Relaxed crystal structures

ScNbSb (I4/mmm), relaxed in r2SCAN:
{"group": "I4/mmm", "cell": {"a": 4.083, "c": 15.261}, "sites": [["Sc", "4e", 0, 0, 0.1682], ["Nb", "4c", 0, 0.5, 0], ["Sb", "4e", 0, 0, 0.3612]]}

ScCoSb (Pnma), relaxed in r2SCAN:
{"group": "Pnma", "cell": {"a": 6.886, "b": 4.33, "c": 7.251}, "sites": [["Sc", "4c", -0.009, 0.25, 0.7132], ["Co", "4c", 0.1451, 0.25, 0.0595], ["Sb", "4c", 0.7715, 0.25, 0.1043]]}

ScCoSb (Pnma), no spin, relaxed in r2SCAN:
{"group": "Pnma", "cell": {"a": 6.948, "b": 4.196, "c": 7.302}, "sites": [["Sc", "4c", -0.0001, 0.25, 0.7148], ["Co", "4c", 0.1304, 0.25, 0.0688], ["Sb", "4c", 0.7666, 0.25, 0.1006]]}

ScCoBe (Cmcm), relaxed in r2SCAN:
{"group": "Cmcm", "cell": {"a": 4.841, "b": 8.323, "c": 7.79}, "sites": [["Sc", "8f", 0, 0.3341, 0.0623], ["Co", "8g", 0.254, 0.084, 0.25], ["Be", "4a", 0, 0, 0], ["Be", "4c", 0, 0.8394, 0.25]]}

ScNiBe (Cmcm), relaxed in r2SCAN:
{"group": "Cmcm", "cell": {"a": 4.962, "b": 8.193, "c": 7.647}, "sites": [["Sc", "8f", 0, 0.3329, 0.0572], ["Ni", "8g", 0.2484, 0.085, 0.25], ["Be", "4a", 0, 0, 0], ["Be", "4c", 0, 0.8438, 0.25]]}

ScRuZn (Cmcm), relaxed in r2SCAN:
{"group": "Cmcm", "cell": {"a": 5.249, "b": 8.894, "c": 8.282}, "sites": [["Sc", "8f", 0, 0.3347, 0.0672], ["Ru", "8g", 0.2629, 0.0891, 0.25], ["Zn", "4a", 0, 0, 0], ["Zn", "4c", 0, 0.838, 0.25]]}

ScPtZn (Cmcm), relaxed in r2SCAN:
{"group": "Cmcm", "cell": {"a": 4.226, "b": 9.267, "c": 5.241}, "sites": [["Sc", "4c", 0, 0.2896, 0.25], ["Pt", "4c", 0, 0.5989, 0.25], ["Zn", "4a", 0, 0, 0]]}

ScOsZn (Cmcm), relaxed in r2SCAN:
{"group": "Cmcm", "cell": {"a": 5.219, "b": 8.974, "c": 8.318}, "sites": [["Sc", "8f", 0, 0.3364, 0.0682], ["Os", "8g", 0.2654, 0.0892, 0.25], ["Zn", "4a", 0, 0, 0], ["Zn", "4c", 0, 0.8393, 0.25]]}

ScReZn (Cmcm), relaxed in r2SCAN:
{"group": "Cmcm", "cell": {"a": 5.093, "b": 9.175, "c": 8.556}, "sites": [["Sc", "8f", 0, 0.3413, 0.0681], ["Re", "8g", 0.2595, 0.0903, 0.25], ["Zn", "4a", 0, 0, 0], ["Zn", "4c", 0, 0.8375, 0.25]]}

ScReZn (P3m1), relaxed in r2SCAN:
{"group": "P3m1", "cell": {"a": 5.206, "c": 8.626}, "sites": [["Sc", "1b", "1/3", "2/3", 0.063], ["Sc", "1b", "1/3", "2/3", 0.4285], ["Sc", "1c", "2/3", "1/3", 0.548], ["Sc", "1c", "2/3", "1/3", 0.9431], ["Re", "3d", 0.8304, 0.1696, 0.2507], ["Re", "1a", 0, 0, 0.0029], ["Zn", "3d", 0.1689, 0.8311, 0.75], ["Zn", "1a", 0, 0, 0.5041]]}

ScReZn (R3m), relaxed in r2SCAN:
{"group": "R3m", "cell": {"a": 5.222, "c": 25.886}, "sites": [["Sc", "3a", 0, 0, 0.6877], ["Sc", "3a", 0, 0, 0.8075], ["Sc", "3a", 0, 0, 0.1807], ["Sc", "3a", 0, 0, 0.3152], ["Re", "3a", 0, 0, 0.0007], ["Re", "9b", 0.1689, 0.8311, 0.0826], ["Zn", "3a", 0, 0, 0.5029], ["Zn", "9b", 0.501, 0.499, 0.2503]]}
